Relaxed surfaces of Hf2NbAl (P4/mmm)

Miller indices refer to the conventional cell with roughly a = 3.5 Å, c = 6.5 Å. A slab's termination, or an adsorbate's site, needn't be the most stable one. Unless it was free, the lattice is the bulk crystal's, which may come from another functional.

A (001) slab (2 Al, 4 Hf and 2 Nb atoms), relaxed in r2SCAN with the first 4 atoms held:
8
Lattice="3.466 0 0 0 3.466 0 0 0 26.3104" pbc="T T F"
Hf 0 0 10.685
Al 1.733 1.733 12.332
Hf 0 0 13.979
Nb 1.733 1.733 15.571
Hf 0 0 7.538
Nb 1.733 1.733 9.058
Hf 0 0 17.187
Al 1.733 1.733 18.643

A (110) slab (6 Al, 12 Hf and 6 Nb atoms), relaxed in r2SCAN:
24
Lattice="4.9016 0 0 0 6.4786 0 0 0 27.2541" pbc="T T F"
Al 0 3.239 7.439
Hf 2.451 1.593 7.545
Hf 2.451 4.886 7.545
Nb 0 0 7.6
Nb 2.451 0 9.946
Hf 0 1.592 9.946
Hf 0 4.887 9.946
Al 2.451 3.239 9.969
Nb 0 0 12.39
Hf 2.451 1.593 12.412
Al 0 3.239 12.385
Hf 2.451 4.885 12.412
Hf 0 1.593 14.842
Hf 0 4.885 14.842
Nb 2.451 0 14.865
Al 2.451 3.239 14.869
Nb 0 0 17.308
Hf 2.451 1.592 17.308
Al 0 3.239 17.285
Hf 2.451 4.887 17.308
Nb 2.451 0 19.654
Hf 0 1.593 19.709
Hf 0 4.886 19.709
Al 2.451 3.239 19.815

A (102) slab (7 Al, 14 Hf and 7 Nb atoms), relaxed in r2SCAN:
28
Lattice="3.466 0 0 0 9.4881 0 0 0 29.2394" pbc="T T F"
Hf 0 1.1 7.569
Al 1.733 3.521 7.623
Hf 0 5.967 7.552
Nb 1.733 8.317 7.594
Nb 1.733 5.678 9.793
Al 1.733 0.918 9.886
Hf 0 3.291 9.948
Hf 0 8.05 9.872
Hf 0 5.531 12.203
Hf 0 0.819 12.281
Nb 1.733 3.168 12.27
Al 1.733 7.93 12.263
Nb 1.733 0.625 14.62
Hf 0 2.986 14.612
Al 1.733 5.369 14.62
Hf 0 7.753 14.627
Hf 0 0.431 16.958
Al 1.733 2.809 16.976
Hf 0 5.208 17.037
Nb 1.733 7.571 16.97
Hf 0 7.448 19.291
Al 1.733 0.333 19.353
Hf 0 2.689 19.367
Nb 1.733 5.06 19.446
Nb 1.733 2.422 21.645
Al 1.733 7.217 21.616
Hf 0 0.151 21.67
Hf 0 4.771 21.687

A (103) slab (14 Al, 28 Hf and 14 Nb atoms), relaxed in r2SCAN:
56
Lattice="3.466 0 0 0 24.5022 0 0 0 27.8301" pbc="T T F"
Al 1.733 0.455 7.673
Hf 0 2.762 8.045
Hf 0 14.976 8.177
Nb 1.733 5.019 8.572
Nb 1.733 17.206 8.604
Hf 0 19.452 8.934
Hf 0 7.208 8.962
Al 1.733 21.812 9.281
Al 1.733 9.565 9.426
Hf 0 11.976 9.665
Hf 0 24.094 9.747
Nb 1.733 1.994 10.181
Nb 1.733 14.301 10.251
Hf 0 4.301 10.757
Hf 0 16.587 10.817
Al 1.733 6.597 11.219
Al 1.733 18.895 11.209
Hf 0 21.191 11.615
Hf 0 8.901 11.674
Nb 1.733 11.245 11.882
Nb 1.733 23.511 12.011
Hf 0 1.323 12.437
Hf 0 13.537 12.465
Al 1.733 3.63 13.045
Al 1.733 15.852 13.089
Hf 0 18.246 13.54
Hf 0 5.988 13.552
Nb 1.733 8.323 13.915
Nb 1.733 20.574 13.915
Hf 0 10.658 14.278
Hf 0 22.902 14.29
Al 1.733 0.793 14.741
Al 1.733 13.016 14.785
Hf 0 3.109 15.366
Hf 0 15.322 15.393
Nb 1.733 17.637 15.819
Nb 1.733 5.401 15.949
Hf 0 7.745 16.156
Hf 0 19.957 16.215
Al 1.733 10.049 16.611
Al 1.733 22.253 16.621
Hf 0 0.059 17.013
Hf 0 12.345 17.073
Nb 1.733 2.345 17.579
Nb 1.733 14.652 17.65
Hf 0 17.054 18.083
Hf 0 4.67 18.165
Al 1.733 7.081 18.404
Al 1.733 19.336 18.549
Hf 0 9.438 18.868
Hf 0 21.696 18.896
Nb 1.733 23.942 19.226
Nb 1.733 11.627 19.259
Hf 0 1.67 19.653
Hf 0 13.884 19.785
Al 1.733 16.19 20.157
